Relaxed structures from a DFT study of Ti on W's site at the 1/2⟨111⟩ edge dislocation in W (Im-3m)

They can include metastable forms and reference structures, such as a clean host or a free molecule. Learned potentials proposed many of the starting structures, and made any amorphous part.

The defect in the dipole's cell (TiW608), relaxed in PBEsol with the first 427 atoms held:
609
Lattice="39.8148 0 0 0.4843 31.2347 -2.5757 0 0 7.7272" pbc="T T T"
W 0.711 15.689 -1.291
W 3.355 15.82 -1.294
W 16.659 15.759 -1.286
W 6.01 15.929 -1.294
W 14.012 15.882 -1.284
W 8.679 15.984 -1.291
W 11.351 15.967 -1.287
W 0.592 20.234 -1.29
W 3.272 20.339 -1.292
W 16.762 20.297 -1.286
W 5.967 20.417 -1.292
W 11.377 20.444 -1.288
W 14.076 20.389 -1.286
W 8.672 20.455 -1.29
W 0.388 24.712 -1.285
W 3.152 24.807 -1.289
W 16.925 24.777 -1.291
W 5.909 24.88 -1.291
W 8.663 24.918 -1.29
W 11.415 24.911 -1.289
W 14.168 24.861 -1.289
W 22.781 28.905 -1.29
W 19.92 29.047 -1.291
W 37.164 28.962 -1.287
W 40.011 29.091 -1.287
W 3.028 29.21 -1.289
W 17.08 29.177 -1.29
W 5.849 29.31 -1.29
W 14.257 29.289 -1.29
W 8.653 29.368 -1.291
W 11.45 29.361 -1.29
W 5.374 9.097 -0.057
W 7.901 9.272 -0.063
W 0.574 0.068 -0.001
W 17.627 0.074 -0.002
W 3.426 0.197 -0.001
W 14.772 0.211 -0.003
W 6.273 0.311 -0.003
W 11.928 0.324 0
W 9.102 0.365 -0.002
W 26.237 4.12 -0.001
W 29.012 4.095 0
W 31.789 4.123 0.001
W 23.455 4.192 0
W 34.573 4.195 0
W 20.657 4.295 0.002
W 37.372 4.295 -0.003
W 0.37 4.408 -0.006
W 17.84 4.415 0.005
W 3.21 4.536 -0.01
W 14.991 4.553 0.006
W 6.105 4.687 -0.01
W 12.079 4.715 -0.001
W 9.093 4.819 0
W 23.569 8.638 -0.002
W 26.292 8.576 -0.002
W 29.019 8.553 -0.001
W 31.748 8.574 0.001
W 34.474 8.634 0.002
W 20.855 8.729 0.001
W 37.193 8.722 -0.002
W 18.154 8.838 0.008
W 39.901 8.827 -0.008
W 2.76 8.949 -0.023
W 15.489 8.968 0.026
W 10.375 9.293 0.041
W 18.364 13.384 -0.001
W 39.701 13.363 0
W 2.523 13.502 -0.004
W 15.731 13.528 0.002
W 5.157 13.643 -0.005
W 7.801 13.742 -0.004
W 13.098 13.666 0.002
W 10.452 13.753 0
W 2.43 18.047 -0.005
W 5.097 18.148 -0.005
W 15.82 18.071 0.002
W 7.779 18.21 -0.003
W 10.468 18.217 0
W 13.151 18.166 0.002
W 2.308 22.552 -0.002
W 5.031 22.632 -0.004
W 15.933 22.578 -0.001
W 7.758 22.681 -0.003
W 10.486 22.687 -0.001
W 13.212 22.651 0
W 18.875 26.91 -0.005
W 39.164 26.873 0.003
W 2.158 26.983 0
W 16.072 27.02 -0.002
W 4.952 27.076 -0.002
W 7.733 27.134 -0.003
W 10.508 27.145 -0.002
W 13.285 27.104 -0.001
W 27.611 30.897 -0.001
W 30.434 30.887 0.001
W 24.773 30.992 0
W 33.269 30.965 0
W 21.919 31.124 0
W 36.119 31.087 -0.002
W 38.972 31.217 -0.001
W 12.895 9.13 0.063
W 7.845 6.914 1.249
W 25.276 1.925 1.288
W 28.078 1.872 1.288
W 30.875 1.887 1.288
W 22.458 2.027 1.288
W 33.685 1.962 1.288
W 36.509 2.071 1.286
W 19.623 2.152 1.289
W 39.346 2.193 1.285
W 2.385 2.325 1.284
W 16.77 2.29 1.288
W 13.895 2.44 1.286
W 5.261 2.468 1.286
W 8.141 2.579 1.282
W 11.014 2.568 1.288
W 28.098 6.325 1.287
W 30.85 6.332 1.288
W 22.591 6.436 1.289
W 25.346 6.362 1.287
W 33.605 6.383 1.288
W 19.829 6.534 1.292
W 36.365 6.465 1.286
W 17.058 6.646 1.3
W 39.13 6.564 1.281
W 2.091 6.674 1.271
W 4.908 6.789 1.259
W 14.248 6.765 1.31
W 11.331 6.902 1.325
W 36.219 10.936 1.29
W 20.054 11.022 1.287
W 38.894 11.047 1.287
W 17.401 11.149 1.293
W 1.731 11.175 1.279
W 4.355 11.326 1.27
W 14.775 11.3 1.302
W 6.958 11.479 1.267
W 9.565 11.543 1.288
W 12.173 11.461 1.306
W 1.592 15.734 1.284
W 17.539 15.714 1.289
W 14.896 15.844 1.292
W 4.239 15.86 1.281
W 12.24 15.945 1.29
W 6.899 15.955 1.283
W 9.57 15.986 1.287
W 1.483 20.271 1.284
W 17.653 20.261 1.288
W 4.169 20.369 1.283
W 6.868 20.435 1.285
W 12.278 20.431 1.289
W 14.973 20.361 1.29
W 9.574 20.457 1.287
W 1.309 24.746 1.289
W 17.845 24.745 1.283
W 4.072 24.835 1.286
W 15.086 24.836 1.286
W 6.828 24.898 1.285
W 9.58 24.921 1.286
W 12.332 24.899 1.287
W 35.253 28.87 1.289
W 20.871 29.001 1.285
W 38.115 29.006 1.289
W 1.141 29.131 1.288
W 18.025 29.135 1.285
W 3.97 29.246 1.286
W 6.786 29.336 1.285
W 12.383 29.343 1.285
W 15.196 29.255 1.286
W 9.586 29.374 1.285
W 3.644 8.994 2.544
W 6.228 9.16 2.504
W 8.746 9.3 2.54
W 18.579 0.028 2.575
W 1.525 0.112 2.575
W 4.377 0.238 2.574
W 15.724 0.166 2.573
W 7.218 0.338 2.571
W 12.874 0.291 2.574
W 10.042 0.362 2.574
W 27.163 4.106 2.575
W 29.937 4.099 2.576
W 32.716 4.143 2.576
W 24.384 4.164 2.575
W 35.505 4.226 2.575
W 21.591 4.258 2.577
W 38.308 4.331 2.572
W 1.313 4.449 2.568
W 18.781 4.373 2.579
W 15.946 4.505 2.583
W 4.167 4.583 2.566
W 7.089 4.737 2.574
W 13.058 4.661 2.581
W 10.076 4.81 2.566
W 24.476 8.614 2.573
W 27.2 8.563 2.574
W 29.928 8.555 2.576
W 32.656 8.59 2.577
W 21.758 8.696 2.575
W 35.381 8.661 2.577
W 19.052 8.8 2.581
W 38.098 8.755 2.572
W 0.982 8.865 2.564
W 16.375 8.921 2.593
W 13.754 9.07 2.625
W 11.222 9.255 2.642
W 19.244 13.339 2.574
W 37.936 13.276 2.577
W 0.766 13.408 2.574
W 16.608 13.479 2.577
W 3.401 13.55 2.571
W 13.976 13.623 2.578
W 6.037 13.683 2.571
W 11.336 13.732 2.577
W 8.685 13.758 2.573
W 0.66 17.966 2.572
W 16.705 18.033 2.577
W 3.317 18.084 2.57
W 14.043 18.138 2.578
W 5.99 18.174 2.571
W 8.675 18.219 2.573
W 11.364 18.205 2.576
W 0.498 22.487 2.577
W 16.838 22.548 2.574
W 3.215 22.581 2.572
W 14.12 22.63 2.576
W 5.939 22.653 2.572
W 8.667 22.688 2.573
W 11.395 22.68 2.575
W 19.814 26.871 2.57
W 40.102 26.911 2.577
W 3.09 27.016 2.574
W 17.005 26.986 2.572
W 5.88 27.1 2.573
W 8.658 27.144 2.573
W 11.433 27.137 2.574
W 14.212 27.08 2.574
W 28.553 30.881 2.576
W 31.377 30.904 2.578
W 25.72 30.953 2.575
W 34.218 31.004 2.575
W 22.871 31.078 2.576
W 37.07 31.13 2.574
W 20.015 31.216 2.575
W 3.022 6.712 3.841
W 5.87 6.835 3.829
W 5.223 11.382 3.842
W 7.826 11.514 3.846
W 26.212 1.9 3.864
W 29.01 1.869 3.864
W 31.81 1.906 3.864
W 23.399 1.989 3.863
W 34.625 1.996 3.863
W 20.57 2.109 3.864
W 37.454 2.111 3.861
W 0.48 2.236 3.86
W 17.724 2.243 3.864
W 3.342 2.372 3.86
W 14.856 2.39 3.862
W 6.223 2.512 3.862
W 11.973 2.532 3.86
W 9.099 2.584 3.859
W 26.263 6.345 3.862
W 29.015 6.322 3.863
W 31.768 6.345 3.864
W 23.51 6.408 3.863
W 34.524 6.407 3.863
W 20.75 6.499 3.866
W 37.286 6.497 3.86
W 0.238 6.599 3.854
W 17.984 6.607 3.872
W 15.193 6.724 3.884
W 8.96 6.919 3.85
W 12.319 6.864 3.899
W 20.943 10.983 3.861
W 37.113 10.971 3.865
W 18.283 11.105 3.866
W 39.78 11.088 3.86
W 2.609 11.222 3.852
W 15.648 11.246 3.874
W 13.041 11.413 3.883
W 10.437 11.53 3.874
W 39.646 15.643 3.862
W 18.419 15.668 3.863
W 2.473 15.778 3.858
W 15.778 15.802 3.867
W 5.124 15.897 3.857
W 13.127 15.916 3.867
W 7.788 15.974 3.86
W 10.46 15.981 3.864
W 2.377 20.306 3.859
W 15.868 20.331 3.865
W 5.068 20.395 3.859
W 7.77 20.447 3.861
W 13.178 20.412 3.865
W 10.476 20.453 3.863
W 18.767 24.71 3.857
W 39.28 24.678 3.868
W 2.231 24.778 3.863
W 16.005 24.808 3.861
W 4.99 24.859 3.861
W 7.746 24.911 3.861
W 10.498 24.919 3.862
W 13.25 24.882 3.862
W 36.209 28.917 3.865
W 21.824 28.954 3.861
W 39.063 29.049 3.864
W 18.971 29.092 3.86
W 2.086 29.171 3.863
W 16.137 29.217 3.861
W 4.91 29.28 3.861
W 13.319 29.319 3.861
W 7.72 29.356 3.861
W 10.518 29.371 3.861
W 16.676 0.12 5.149
W 5.325 0.277 5.149
W 13.822 0.253 5.149
W 8.161 0.356 5.148
W 36.438 4.259 5.149
W 39.246 4.369 5.146
W 2.259 4.491 5.142
W 5.133 4.634 5.141
W 11.078 4.768 5.137
W 25.384 8.593 5.149
W 39.001 8.79 5.146
W 1.873 8.905 5.135
W 4.513 9.043 5.108
W 7.064 9.223 5.073
W 20.125 13.295 5.148
W 1.645 13.455 5.149
W 4.278 13.598 5.146
W 6.918 13.717 5.147
W 1.544 18.008 5.147
W 4.206 18.118 5.146
W 6.884 18.195 5.147
W 17.742 22.515 5.148
W 4.122 22.608 5.147
W 6.848 22.669 5.148
W 17.939 26.949 5.147
W 6.806 27.119 5.148
W 9.583 27.148 5.149
W 15.141 27.052 5.149
W 39.438 0.025 5.15
W 2.475 0.155 5.151
W 10.984 0.347 5.151
W 25.311 4.14 5.151
W 28.088 4.098 5.151
W 30.863 4.108 5.152
W 22.524 4.224 5.152
W 33.644 4.167 5.151
W 19.72 4.334 5.154
W 16.896 4.459 5.158
W 14.028 4.606 5.156
W 8.095 4.783 5.159
W 28.11 8.556 5.15
W 30.838 8.562 5.152
W 33.565 8.611 5.153
W 22.663 8.666 5.15
W 36.287 8.69 5.151
W 19.952 8.763 5.154
W 17.263 8.878 5.163
W 14.616 9.017 5.187
W 12.057 9.2 5.225
W 9.556 9.3 5.156
W 38.819 13.319 5.152
W 17.486 13.431 5.151
W 14.854 13.577 5.154
W 12.218 13.703 5.154
W 9.568 13.762 5.15
W 17.589 17.992 5.153
W 14.932 18.106 5.154
W 9.572 18.221 5.15
W 12.259 18.189 5.153
W 1.403 22.52 5.151
W 15.027 22.606 5.151
W 9.577 22.69 5.15
W 12.304 22.668 5.151
W 38.225 26.834 5.155
W 1.223 26.947 5.152
W 4.022 27.047 5.15
W 12.358 27.123 5.15
W 26.667 30.92 5.15
W 29.493 30.878 5.151
W 32.322 30.931 5.152
W 23.822 31.034 5.152
W 35.168 31.045 5.15
W 20.968 31.17 5.151
W 38.021 31.173 5.15
W 27.145 1.883 6.44
W 29.943 1.875 6.44
W 32.746 1.932 6.439
W 24.338 1.955 6.439
W 35.567 2.032 6.438
W 21.515 2.067 6.44
W 18.675 2.197 6.44
W 38.399 2.151 6.436
W 1.431 2.28 6.436
W 15.814 2.339 6.439
W 4.301 2.42 6.437
W 12.933 2.49 6.436
W 7.182 2.55 6.436
W 10.057 2.582 6.439
W 27.181 6.332 6.438
W 29.933 6.325 6.439
W 24.428 6.383 6.439
W 32.686 6.362 6.44
W 35.444 6.435 6.438
W 21.671 6.467 6.441
W 38.208 6.53 6.435
W 1.163 6.636 6.426
W 18.907 6.569 6.446
W 3.961 6.749 6.413
W 6.849 6.882 6.393
W 21.835 10.947 6.436
W 38.005 11.008 6.439
W 0.849 11.131 6.433
W 19.167 11.063 6.44
W 16.523 11.196 6.447
W 3.483 11.273 6.424
W 6.089 11.435 6.417
W 8.694 11.537 6.429
W 16.128 6.685 6.456
W 13.293 6.811 6.466
W 10.273 6.922 6.451
W 13.906 11.357 6.457
W 11.304 11.501 6.455
W 19.299 15.622 -1.289
W 27.301 19.742 -1.303
W 29.904 19.705 -1.281
W 32.504 19.808 -1.273
W 24.695 19.887 -1.302
W 22.077 20.047 -1.298
W 35.109 19.97 -1.278
W 37.745 20.111 -1.284
W 19.43 20.181 -1.29
W 28.31 24.313 -1.305
W 25.302 24.432 -1.318
W 34.635 24.493 -1.263
W 22.468 24.558 -1.307
W 37.432 24.605 -1.277
W 19.689 24.674 -1.296
W 28.538 28.66 -1.289
W 31.413 28.692 -1.287
W 25.662 28.753 -1.286
W 34.295 28.822 -1.287
W 31.749 24.359 -1.242
W 26.539 22.046 -0.075
W 29.024 13.026 -0.001
W 31.713 13.048 0.002
W 23.664 13.137 -0.005
W 26.337 13.055 -0.004
W 34.39 13.124 0.003
W 37.052 13.235 0.002
W 21.007 13.252 -0.003
W 26.378 17.538 -0.002
W 29.028 17.48 -0.001
W 31.679 17.524 0
W 34.316 17.645 0.002
W 23.744 17.667 -0.004
W 21.112 17.813 -0.001
W 36.95 17.788 0
W 18.472 17.949 0.001
W 39.592 17.923 -0.003
W 29.038 21.947 -0.007
W 23.981 22.226 -0.036
W 34.08 22.199 0.04
W 36.721 22.336 0.014
W 21.335 22.365 -0.013
W 18.645 22.48 -0.005
W 39.409 22.451 0.004
W 27.52 26.473 0.012
W 30.501 26.458 -0.01
W 24.567 26.637 -0.007
W 33.464 26.608 0.009
W 21.7 26.784 -0.009
W 36.337 26.75 0.008
W 31.53 22.023 0.076
W 26.275 24.379 1.248
W 25.418 10.832 1.284
W 28.12 10.79 1.286
W 30.826 10.797 1.288
W 33.528 10.847 1.29
W 22.728 10.913 1.284
W 25.47 15.328 1.28
W 28.133 15.262 1.283
W 30.805 15.275 1.293
W 33.471 15.348 1.293
W 22.818 15.442 1.282
W 36.122 15.465 1.291
W 20.178 15.576 1.286
W 38.765 15.599 1.287
W 28.156 19.712 1.277
W 30.76 19.729 1.3
W 25.558 19.83 1.271
W 33.367 19.862 1.302
W 22.952 19.997 1.278
W 35.983 20.02 1.298
W 20.315 20.138 1.284
W 38.63 20.154 1.289
W 29.66 24.316 1.305
W 32.727 24.408 1.323
W 23.403 24.52 1.265
W 35.573 24.529 1.308
W 20.612 24.636 1.277
W 38.357 24.642 1.296
W 26.623 28.711 1.289
W 29.497 28.657 1.291
W 32.372 28.73 1.287
W 23.739 28.854 1.287
W 27.377 21.981 2.51
W 24.845 22.175 2.526
W 27.232 13.039 2.572
W 29.92 13.026 2.576
W 24.553 13.105 2.572
W 32.605 13.071 2.578
W 21.891 13.212 2.572
W 35.279 13.158 2.578
W 27.266 17.517 2.576
W 29.91 17.484 2.575
W 24.622 17.618 2.571
W 32.555 17.561 2.576
W 35.192 17.694 2.579
W 21.991 17.766 2.574
W 37.829 17.834 2.575
W 19.353 17.905 2.576
W 29.843 21.944 2.614
W 32.358 22.083 2.643
W 34.947 22.246 2.605
W 22.224 22.321 2.558
W 19.545 22.444 2.569
W 37.612 22.376 2.585
W 28.521 26.43 2.583
W 31.508 26.506 2.579
W 25.537 26.582 2.568
W 22.649 26.739 2.567
W 34.429 26.659 2.585
W 37.282 26.793 2.582
W 26.431 19.781 3.848
W 23.834 19.943 3.85
W 27.261 24.343 3.819
W 24.348 24.478 3.84
W 21.538 24.597 3.849
W 26.318 10.813 3.861
W 29.022 10.787 3.862
W 31.727 10.809 3.864
W 23.624 10.883 3.859
W 34.426 10.875 3.866
W 26.356 15.298 3.857
W 29.026 15.257 3.862
W 31.698 15.288 3.868
W 23.702 15.401 3.858
W 34.356 15.384 3.868
W 21.058 15.531 3.861
W 37.004 15.509 3.865
Ti 29.03 19.702 3.861
W 31.63 19.762 3.878
W 34.227 19.916 3.878
W 21.198 20.094 3.857
W 36.862 20.067 3.869
W 18.545 20.222 3.863
W 39.515 20.194 3.863
W 30.756 24.331 3.908
W 33.687 24.453 3.891
W 36.505 24.567 3.879
W 27.581 28.674 3.861
W 30.454 28.663 3.869
W 24.7 28.803 3.863
W 33.334 28.775 3.864
W 28.128 13.029 5.149
W 25.446 13.08 5.147
W 22.777 13.173 5.147
W 30.79 17.507 5.149
W 25.503 17.579 5.149
W 22.869 17.717 5.147
W 38.71 17.879 5.15
W 28.225 21.951 5.104
W 25.709 22.113 5.088
W 23.111 22.274 5.125
W 20.444 22.405 5.142
W 26.517 26.527 5.149
W 23.604 26.69 5.143
W 20.755 26.828 5.145
W 30.817 13.034 5.153
W 33.499 13.094 5.154
W 36.166 13.195 5.154
W 28.146 17.489 5.15
W 33.437 17.598 5.154
W 36.07 17.741 5.152
W 20.234 17.86 5.151
W 30.69 21.963 5.21
W 33.218 22.148 5.206
W 35.832 22.292 5.171
W 38.51 22.414 5.158
W 29.502 26.421 5.151
W 32.491 26.557 5.161
W 35.386 26.706 5.16
W 27.219 10.8 6.437
W 29.924 10.788 6.439
W 32.628 10.826 6.441
W 24.519 10.854 6.435
W 35.324 10.904 6.442
W 27.248 15.282 6.432
W 29.919 15.258 6.442
W 32.585 15.314 6.445
W 24.586 15.363 6.433
W 35.24 15.423 6.443
W 21.938 15.486 6.435
W 37.884 15.554 6.44
